Relaxed structures from a DFT study of antisite disorder in Re2Al (I4/mmm); long-range order parameter 0.74, where 1 is ordered and 0 random

They can include metastable forms, forms that only their symmetry keeps from distorting, and reference structures, such as a clean host or a free molecule. Many lattices were held, and may come from another functional. Learned potentials proposed many of the starting structures, and made any amorphous part.

A periodic cell (70 Al and 140 Re atoms), relaxed in PBEsol with the lattice free:
210
Lattice="0.0059 9.0812 -9.3278 15.1307 0.0058 -0.0038 -0.0022 -12.0951 -9.3156" pbc="T T T"
Re 4.563 -4.458 -17.061
Al 13.629 -4.461 -17.106
Re 4.543 -1.456 -17.069
Re 7.589 -1.53 -17.093
Re 10.578 -1.466 -17.129
Re 13.643 -1.433 -17.089
Re 7.578 -4.479 -17.047
Re 10.543 -4.457 -17.039
Re 1.577 -4.435 -17.027
Re 1.532 -1.455 -17.05
Al 6.083 0.044 -15.652
Re 6.061 -5.987 -15.572
Re 0.016 -2.982 -15.585
Re 12.089 -2.978 -15.611
Re 9.109 0.02 -15.574
Re 12.093 0.025 -15.578
Re 9.077 -6.005 -15.528
Re 3.056 -2.959 -15.508
Re 6.071 -2.997 -15.502
Re 9.074 -2.971 -15.453
Re 0.006 0.024 -15.468
Re 2.982 0.031 -15.486
Al 13.633 -4.473 -14.053
Re 1.548 -7.535 -13.974
Al 4.59 -7.515 -13.984
Al 1.527 -4.475 -13.991
Al 4.541 -4.509 -13.974
Al 7.553 -4.548 -13.968
Al 10.638 -1.45 -13.977
Al 13.577 -1.52 -14.009
Re 4.613 -1.405 -14.02
Al 7.568 -1.428 -13.985
Al 10.589 1.534 -13.977
Al 7.633 1.581 -13.977
Al 13.524 1.565 -14.003
Al 10.596 -4.484 -13.938
Al 1.508 -1.517 -13.917
Al 1.543 1.526 -13.914
Al 4.559 1.523 -13.948
Re 12.094 -6.052 -12.472
Re 0 -5.979 -12.513
Al 3.051 -9.054 -12.373
Re 9.051 -9.061 -12.398
Re 9.075 -6.066 -12.418
Re 3.038 -5.991 -12.441
Re 6.05 -6.031 -12.437
Re 15.118 -3.053 -12.428
Re 3.072 -2.991 -12.379
Re 6.057 -3.028 -12.39
Re 12.137 -3.024 -12.408
Re 12.092 0.039 -12.382
Re 6.107 0.051 -12.4
Re 9.074 0.054 -12.358
Al 15.07 0.085 -12.397
Re 3.094 3.03 -12.405
Re 6.089 3.03 -12.403
Re 9.069 3.037 -12.366
Re 12.088 3.047 -12.391
Re 15.091 3.052 -12.394
Al 9.029 -2.954 -12.335
Re 3.067 0.002 -12.286
Al 13.682 -7.552 -11.033
Re 1.496 -7.535 -10.978
Re 10.536 -7.561 -10.885
Re 4.553 -7.513 -10.919
Re 7.564 -7.544 -10.905
Re 1.506 -4.555 -10.866
Re 4.553 -4.545 -10.852
Re 7.547 -4.542 -10.913
Re 10.584 -4.54 -10.918
Re 13.661 -4.535 -10.889
Re 1.38 -1.515 -10.92
Re 10.615 -1.5 -10.92
Re 13.642 -1.5 -10.893
Re 10.6 1.549 -10.858
Re 1.509 1.597 -10.86
Re 13.59 1.552 -10.853
Re 1.534 4.565 -10.882
Re 4.56 4.557 -10.886
Re 10.602 4.554 -10.885
Re 13.614 4.592 -10.872
Re 4.642 -1.474 -10.821
Re 7.538 -1.447 -10.778
Re 4.598 1.538 -10.837
Re 7.578 1.541 -10.764
Re 7.556 4.537 -10.833
Re 12.169 -9.056 -9.484
Re 12.176 -6.087 -9.494
Al 2.981 -9.063 -9.385
Re 6.036 -9.108 -9.391
Al 9.119 -3.046 -9.377
Re 2.987 -2.928 -9.406
Al 3.071 3.059 -9.35
Al 3.049 -12.054 -9.313
Al 0.079 -12.04 -9.338
Al 0.06 -9.071 -9.345
Al 9.049 -9.098 -9.339
Al 0.044 -6.096 -9.327
Al 2.983 -6.109 -9.325
Al 6.058 -6.061 -9.337
Al 9.037 -6.042 -9.337
Al 6.054 -3.064 -9.286
Al 15.093 -3.072 -9.293
Al 12.116 -3.001 -9.346
Re 0.034 0.011 -9.293
Re 2.955 -0.028 -9.33
Al 9.166 -0.015 -9.33
Al 12.091 -0.033 -9.317
Al 9.142 3.099 -9.288
Al 12.104 3.07 -9.301
Al 15.079 3.087 -9.293
Al 0.011 6.053 -9.312
Al 3.08 6.101 -9.335
Al 6.068 6.103 -9.314
Al 9.08 6.096 -9.315
Al 12.051 6.055 -9.328
Al 6.05 0.061 -9.238
Al 6.021 3.051 -9.238
Re 4.489 -7.583 -7.776
Re 7.589 -7.565 -7.788
Re 10.592 -7.567 -7.845
Re 4.495 -4.592 -7.807
Re 10.604 -4.571 -7.844
Re 13.624 -4.566 -7.767
Re 1.42 -1.642 -7.768
Re 13.593 1.499 -7.761
Re 1.489 -7.573 -7.726
Re 13.628 -7.571 -7.734
Re 1.506 -4.583 -7.742
Re 7.578 -4.576 -7.741
Re 4.554 -1.492 -7.724
Al 7.627 -1.542 -7.666
Re 10.632 -1.542 -7.724
Re 13.604 -1.539 -7.728
Re 4.432 1.514 -7.728
Re 10.613 1.49 -7.746
Re 1.53 1.613 -7.739
Al 1.53 4.535 -7.745
Re 4.545 4.598 -7.731
Re 7.568 4.593 -7.712
Re 10.595 4.56 -7.73
Re 13.601 4.55 -7.685
Al 7.635 1.532 -7.637
Re 6.038 -6.084 -6.286
Re 9.112 -6.067 -6.26
Re 12.075 -6.053 -6.277
Re 3.049 -3.059 -6.251
Re 6.044 -3.097 -6.298
Re 9.121 -3.093 -6.256
Re 0.006 0.012 -6.254
Al 2.946 -0.047 -6.309
Re 6.032 3.058 -6.263
Re 0.04 6.061 -6.307
Re 3.048 6.096 -6.271
Al 12.052 6.075 -6.267
Re 3.046 -6.084 -6.189
Re 15.104 -6.081 -6.174
Re 12.083 -3.099 -6.223
Re 15.095 -3.096 -6.157
Re 6.057 0.008 -6.224
Re 9.131 -0.027 -6.15
Re 12.087 0.017 -6.193
Re 12.098 2.996 -6.227
Re 15.108 3.013 -6.201
Re 9.106 3.06 -6.226
Re 3.005 3.091 -6.146
Al 7.572 -4.565 -4.675
Al 10.565 -4.574 -4.657
Al 4.602 -4.544 -4.678
Al 1.503 -1.555 -4.681
Al 4.6 -1.552 -4.711
Al 7.541 -1.618 -4.742
Al 10.574 -1.577 -4.665
Re 13.592 -1.508 -4.729
Re 4.45 1.479 -4.709
Al 13.623 1.503 -4.662
Al 7.551 1.561 -4.725
Al 7.552 4.537 -4.679
Al 10.56 4.504 -4.672
Re 13.563 4.57 -4.704
Re 1.549 -4.579 -4.642
Al 13.553 -4.603 -4.645
Al 1.508 1.502 -4.645
Al 10.583 1.539 -4.639
Re 6.06 -3.054 -3.1
Re 9.061 -3.075 -3.054
Re 3.052 -3 -3.133
Re 12.105 -3.044 -3.118
Re 15.124 -3.024 -3.133
Re 0.028 -0.053 -3.131
Re 3.021 -0.058 -3.125
Re 6.066 -0.028 -3.129
Al 9.049 -0.035 -3.089
Re 12.115 0.003 -3.085
Re 0.005 2.966 -3.136
Re 6.039 2.995 -3.136
Re 12.097 3.021 -3.111
Re 4.547 -1.52 -1.587
Re 7.539 -1.534 -1.597
Re 10.606 -1.534 -1.606
Re 1.519 1.48 -1.608
Re 4.535 1.48 -1.609
Re 7.556 1.493 -1.595
Re 10.564 1.517 -1.588
Re 13.65 1.456 -1.562
Re 1.515 -1.549 -1.535
Re 13.632 -1.509 -1.533
Al 6.041 -0.008 -0.02
Al 9.066 -0.021 -0.039
Al 12.048 0.012 -0.028

A periodic cell (70 Al and 140 Re atoms), relaxed in PBEsol with the lattice free:
210
Lattice="3.0234 -9.0565 9.3509 -13.599 1.5116 4.6756 -3.0235 -12.0834 -9.3583" pbc="T T T"
Re -9.119 -12.096 -6.254
Al -6.06 -12.114 -6.34
Re -3.044 -12.055 -6.217
Re -2.986 -9.056 -6.234
Al -4.517 -13.67 -4.72
Re -7.47 -13.555 -4.651
Al -1.543 -13.637 -4.692
Al -16.576 -10.552 -4.668
Al -7.622 -10.605 -4.651
Al -13.582 -10.529 -4.666
Al -10.606 -10.524 -4.653
Al -4.5 -7.517 -4.677
Al -4.488 -10.538 -4.631
Re -1.568 -7.466 -4.585
Re -1.565 -10.539 -4.532
Re -5.999 -15.189 -3.18
Re -6.124 -8.968 -3.218
Re -6.115 -6.012 -3.226
Re -2.996 -15.138 -3.134
Re -9.079 -12.053 -3.059
Re -3.083 -12.144 -3.055
Re -12.088 -12.009 -3.065
Re -15.081 -9.031 -3.076
Re -12.108 -9.013 -3.06
Re -9.104 -9.033 -3.082
Al -6.027 -12.146 -3.028
Re -15.087 -12.002 -3.044
Al -2.995 -8.984 -3.01
Al -3.07 -5.971 -3.008
Re -7.481 -16.66 -1.621
Re -4.506 -16.643 -1.59
Re -1.514 -16.612 -1.568
Re -13.596 -13.577 -1.594
Al -10.566 -13.583 -1.65
Re -7.466 -13.613 -1.565
Re -1.501 -13.619 -1.572
Re -1.505 -10.588 -1.595
Re -7.541 -10.531 -1.583
Re -4.627 -10.487 -1.623
Re -7.596 -7.5 -1.62
Re -4.615 -7.524 -1.604
Re -1.482 -7.514 -1.57
Re -7.576 -4.525 -1.634
Re -4.546 -13.752 -1.542
Re -13.614 -10.507 -1.495
Re -10.615 -10.49 -1.518
Re -13.596 -7.491 -1.466
Re -10.592 -7.508 -1.515
Re -4.649 -4.499 -1.537
Al -1.392 -4.532 -1.542
Al -8.979 -15.114 -0.074
Re -9.056 -12.107 -0.114
Re -3.033 -9.101 -0.118
Al -6.105 -8.951 -0.053
Al -6.001 -18.126 0.02
Al -3.072 -18.118 0.029
Re -0.052 -18.146 0.038
Al -6.033 -15.198 0.006
Al -3.021 -15.16 0.033
Al -12.138 -15.11 0.011
Al -0.018 -15.11 0.003
Al -12.115 -12.096 -0.018
Re -5.773 -12.069 0.017
Re -3.066 -12.065 -0.017
Al -12.086 -9.036 0.044
Al -9.034 -9.025 -0.012
Al -3.086 -6.059 -0.04
Al -9.039 -5.967 -0.007
Al -6.092 -6.043 -0.02
Al -12.063 -5.945 0.008
Re -2.97 -3.052 -0.029
Al -9.114 -3.039 -0.003
Al -6.05 -3.039 0.026
Re -10.54 -16.606 1.469
Re -7.574 -16.637 1.546
Re -10.559 -13.626 1.5
Re -7.567 -13.598 1.511
Re -1.483 -13.562 1.518
Re -13.61 -10.621 1.548
Re -7.52 -10.568 1.48
Re -1.473 -10.539 1.514
Re -1.527 -7.569 1.529
Re -1.511 -4.578 1.542
Re -7.575 -1.515 1.527
Re -1.498 -1.482 1.544
Re -4.564 -19.622 1.623
Re -1.495 -19.622 1.554
Al -13.649 -16.628 1.582
Re -1.496 -16.617 1.583
Re -4.555 -13.663 1.583
Re -13.601 -13.617 1.57
Re -10.573 -10.628 1.563
Re -4.624 -10.403 1.573
Re -4.542 -7.554 1.556
Re -13.562 -7.474 1.583
Al -10.575 -7.497 1.645
Re -7.522 -7.533 1.603
Re -13.523 -4.502 1.552
Re -10.557 -4.469 1.631
Re -7.549 -4.492 1.564
Re -4.576 -4.546 1.559
Re -4.576 -1.555 1.555
Re -10.559 -1.503 1.6
Re -4.538 -16.63 1.675
Re -6.073 -12.065 3.045
Re -3.052 -12.019 2.988
Re -12.094 -9.085 3.02
Re -9.048 -9.08 3.02
Re -0.015 -3.01 3.029
Re -3.018 -18.162 3.122
Re -12.067 -18.096 3.066
Re -9.076 -18.131 3.063
Re -6.093 -18.147 3.111
Re -12.086 -15.146 3.101
Re -9.056 -15.132 3.091
Re -6.13 -15.119 3.073
Al -2.962 -15.067 3.078
Re 0.047 -15.09 3.084
Re -12.102 -12.103 3.087
Re -9.029 -12.087 3.054
Re 0.021 -12.094 3.073
Re -0.007 -9.095 3.098
Re -2.98 -9.034 3.103
Re -3.026 -6.053 3.072
Re 0 -6.087 3.055
Re -12.058 -5.988 3.13
Re -9.025 -6.006 3.075
Re -6.048 -6.019 3.107
Re -3.051 -3.051 3.065
Re -12.044 0.018 3.137
Re -9.055 0.015 3.121
Re -6.073 -9.007 3.16
Re -12.036 -2.983 3.228
Re -9.037 -2.983 3.167
Re -6.065 -3.029 3.15
Al -4.632 -16.592 4.633
Re -10.576 -13.596 4.556
Al -4.575 -13.572 4.606
Al -1.506 -13.489 4.646
Al -13.582 -10.546 4.627
Al -10.578 -10.523 4.628
Al -7.607 -10.549 4.642
Al -10.548 -7.565 4.613
Al -13.558 -7.545 4.621
Al -1.477 -4.572 4.624
Al 1.445 -4.509 4.598
Al -10.541 -16.655 4.669
Al -7.576 -16.635 4.672
Al -7.549 -13.571 4.662
Al -1.447 -10.608 4.675
Al 1.501 -10.619 4.713
Re -4.547 -10.541 4.663
Al -1.489 -7.556 4.658
Al 1.462 -7.618 4.662
Al -7.586 -7.534 4.699
Al -4.531 -7.507 4.687
Al -13.563 -4.627 4.691
Al -10.505 -4.588 4.693
Al -7.559 -4.588 4.743
Al -4.547 -4.574 4.683
Al -10.542 -1.455 4.73
Al -13.568 -1.421 4.721
Re -7.562 -1.5 4.781
Re -12.05 -15.111 6.203
Re -9.062 -15.103 6.217
Re -6.092 -15.076 6.22
Re -12.084 -12.072 6.192
Re -9.08 -12.071 6.197
Re -6.061 -12.065 6.229
Re -3.034 -12.08 6.174
Re -12.085 -9.064 6.234
Re -9.103 -9.063 6.242
Re -3.005 -9.065 6.234
Re -2.975 -6.065 6.244
Re -6.001 -3.018 6.245
Re 0.016 -12.118 6.327
Re -6.045 -9.067 6.266
Re -0.006 -9.077 6.262
Re -12.069 -6.114 6.277
Re -9.101 -6.101 6.29
Re -6.026 -6.074 6.305
Re 0.003 -6.068 6.26
Al -12.077 -3.051 6.288
Re -9.088 -3.042 6.304
Re -7.601 -10.576 7.731
Al -4.505 -10.585 7.745
Al -7.555 -4.571 7.732
Re -10.567 -13.586 7.765
Re -7.581 -13.575 7.762
Re -10.587 -10.581 7.75
Re -1.516 -10.57 7.778
Re 1.511 -10.535 7.813
Re -10.592 -7.604 7.824
Re -7.584 -7.594 7.773
Re -4.506 -7.559 7.764
Re -1.5 -7.563 7.781
Re 1.491 -7.571 7.792
Re -10.593 -4.582 7.835
Al -6.084 -9.062 9.345
Al -6.004 -6.086 9.328
Al -12.038 -12.021 9.368
Al -9.061 -12.042 9.358
Al -9.088 -9.11 9.379
Al -2.977 -9.029 9.38
Al -0.034 -9.025 9.394
Al -9.089 -6.105 9.36
Re -7.549 -7.563 10.901
Re -4.547 -7.557 10.894
Re -10.544 -10.546 10.995
Re -10.569 -7.573 10.975

A periodic cell (70 Al and 140 Re atoms), relaxed in PBEsol with the lattice free:
210
Lattice="-9.1194 3.0268 -9.2743 1.5189 13.6173 4.6371 12.1642 3.0264 -9.2789" pbc="T T T"
Re 3.058 6.07 -15.452
Re 3.094 12.086 -15.494
Re 0.054 6.02 -15.439
Re 3.08 9.042 -15.448
Al 1.596 13.59 -13.97
Al 4.544 16.628 -13.976
Al 4.587 4.575 -13.892
Al -1.486 7.549 -13.909
Al 1.552 7.565 -13.915
Al 4.628 7.594 -13.918
Re 1.531 10.609 -13.887
Al 4.621 10.578 -13.937
Al 4.585 13.61 -13.941
Re -2.975 6.016 -12.401
Re 0.031 6.06 -12.368
Re 6.109 6.084 -12.372
Re 0.042 9.055 -12.365
Re 3.094 12.089 -12.369
Re 6.067 15.138 -12.381
Re 3.065 6.106 -12.341
Re 3.076 9.069 -12.343
Re 6.07 9.096 -12.294
Re 0.033 12.131 -12.272
Re 6.056 12.078 -12.313
Re 3.096 15.125 -12.334
Re 3.085 18.142 -12.346
Re 6.052 18.107 -12.349
Re 4.6 4.594 -10.859
Re -1.454 10.587 -10.866
Re 1.569 13.599 -10.868
Re 7.575 13.612 -10.851
Re 1.548 16.613 -10.85
Re -4.422 4.526 -10.778
Re -1.488 4.552 -10.837
Re 1.522 4.561 -10.827
Re 7.628 4.59 -10.825
Re -4.462 7.541 -10.831
Re -1.473 7.532 -10.848
Re 1.526 7.568 -10.808
Re 4.555 7.565 -10.792
Re 7.628 7.556 -10.809
Re 1.559 10.574 -10.767
Re 7.613 10.604 -10.786
Re 4.572 13.624 -10.82
Al -1.523 13.674 -10.817
Re 4.575 16.622 -10.77
Re 7.538 16.629 -10.809
Re 4.55 10.592 -10.746
Re -6.067 6.03 -9.374
Al 9.146 3.033 -9.281
Al 3.082 3.096 -9.284
Al 6.117 3.077 -9.266
Al 6.084 6.007 -9.259
Al 9.164 6.021 -9.258
Al -2.929 9.074 -9.276
Al -0.029 9.053 -9.251
Al 9.099 12.178 -9.301
Al 0.028 15.143 -9.26
Al 9.105 15.118 -9.3
Al 0.024 18.108 -9.305
Al 9.06 18.125 -9.313
Al -2.944 3.059 -9.167
Al -0.015 3.115 -9.239
Al 0.02 6.022 -9.199
Al 3.027 6.008 -9.238
Al -2.932 6.053 -9.244
Al 3.048 9.049 -9.245
Re 6.151 9.021 -9.192
Al 9.123 9.07 -9.217
Al -2.998 12.111 -9.24
Al -0.016 12.13 -9.241
Al 3.076 12.164 -9.244
Al 6.076 12.156 -9.238
Al 3.037 15.089 -9.231
Al 6.116 15.074 -9.241
Re 3.094 18.09 -9.19
Re -7.686 4.529 -7.787
Re -4.601 4.523 -7.788
Re -7.675 7.534 -7.813
Re -4.574 7.611 -7.831
Re -4.541 10.557 -7.813
Re -4.517 13.606 -7.759
Re 10.59 16.675 -7.753
Re 4.603 4.535 -7.672
Re 7.624 4.526 -7.666
Re 10.661 4.507 -7.697
Re 4.588 7.537 -7.727
Re -1.54 7.587 -7.653
Re 1.545 7.56 -7.664
Al 1.547 10.591 -7.691
Re 4.603 10.606 -7.672
Re 7.581 10.642 -7.683
Al 10.643 10.645 -7.652
Re 1.51 13.637 -7.675
Re 7.611 13.613 -7.678
Re 10.611 13.645 -7.704
Re -1.457 16.641 -7.736
Re 1.518 16.645 -7.713
Re 7.629 16.662 -7.667
Re 1.559 4.512 -7.614
Re -1.524 4.551 -7.592
Al 7.619 7.548 -7.591
Re 10.66 7.518 -7.618
Re -1.547 10.624 -7.632
Re -1.512 13.63 -7.647
Re 4.588 13.617 -7.624
Al 4.579 16.637 -7.581
Al -6.126 15.144 -6.416
Re -6.129 3.042 -6.277
Re -6.13 6.07 -6.321
Re -3.137 6.108 -6.278
Re -6.114 9.061 -6.319
Re -6.104 12.092 -6.28
Re 12.149 15.164 -6.282
Al -3.125 3.007 -6.237
Re 0.025 3.004 -6.237
Re 6.126 3.001 -6.173
Re 9.145 5.985 -6.181
Al 0.041 6.079 -6.189
Re 3.084 6.06 -6.17
Re 3.078 9.043 -6.228
Re -3.114 9.096 -6.182
Re 0.011 9.074 -6.212
Re 6.082 9.073 -6.152
Re 9.136 9.123 -6.195
Re 0.057 12.092 -6.161
Re 3.053 12.088 -6.183
Re 12.179 12.134 -6.22
Re 6.136 15.128 -6.16
Re 9.14 15.158 -6.187
Re 3.125 3.011 -6.139
Re 6.07 6.053 -6.132
Re -3.164 12.088 -6.147
Re 6.091 12.111 -6.079
Re 9.126 12.155 -6.128
Re -2.941 15.239 -6.136
Re 0.004 15.17 -6.125
Re 3.009 15.154 -6.148
Re -4.694 13.729 -4.821
Re -4.681 16.663 -4.77
Al -4.661 4.608 -4.672
Al -1.577 4.563 -4.701
Al -4.666 7.548 -4.671
Al -1.589 7.579 -4.674
Al 7.673 7.556 -4.683
Al -4.706 10.524 -4.676
Al 1.583 10.51 -4.671
Al 7.63 10.573 -4.666
Re -1.494 13.525 -4.666
Al 13.606 16.621 -4.672
Al 1.568 4.492 -4.602
Re 4.57 4.521 -4.584
Al 1.592 7.605 -4.578
Al 4.523 7.582 -4.607
Al 4.511 10.534 -4.633
Re -1.539 10.585 -4.582
Al 1.555 13.651 -4.631
Al 7.637 13.667 -4.633
Al 10.712 13.674 -4.65
Re 4.504 13.662 -4.54
Re -3.075 3.04 -3.179
Re -0.089 3.045 -3.168
Re -0.062 6.03 -3.177
Re -3.247 12.115 -3.18
Re 3.084 6.018 -3.06
Re -3.093 6.064 -3.121
Re 6.16 6.062 -3.077
Re -3.126 9.063 -3.125
Re -0.031 9.082 -3.131
Al 6.114 9.073 -3.096
Re 0.062 12.085 -3.144
Re 3.01 12.072 -3.098
Re 6.082 12.109 -3.089
Al 9.184 12.092 -3.122
Re -3.11 15.105 -3.146
Re 6.124 15.176 -3.097
Re 3.049 2.985 -2.993
Re 3.045 9.059 -2.999
Re -0.001 15.101 -3.013
Al 3.085 15.153 -2.991
Re 9.167 15.169 -3.047
Al 1.451 7.539 -1.654
Re -1.571 10.616 -1.654
Re -1.581 13.547 -1.675
Re 7.626 13.591 -1.652
Re -1.571 1.538 -1.606
Re 1.364 1.539 -1.594
Re 1.398 4.516 -1.598
Re -1.586 4.554 -1.583
Re -1.573 7.568 -1.559
Re 1.502 10.596 -1.554
Re 4.592 10.602 -1.588
Re 1.526 13.564 -1.582
Re 4.581 13.618 -1.603
Re 4.652 7.544 -1.541
Re 2.985 6.071 -0.163
Al -0.069 9.147 -0.068
Re 3.025 9.069 -0.077
Al -0.068 12.132 -0.052
Al -0.034 15.078 -0.06
Al -0.126 3.03 -0.021
Al -0.095 6.007 -0.01
Al 3.086 12.157 0.007
Al 6.054 12.172 0.031
Al 3.069 15.097 -0.023
Al 6.093 15.066 0.003
Re 1.465 7.538 1.501
Re 1.452 10.569 1.452
Re 1.465 13.665 1.513
Re 4.616 13.685 1.607
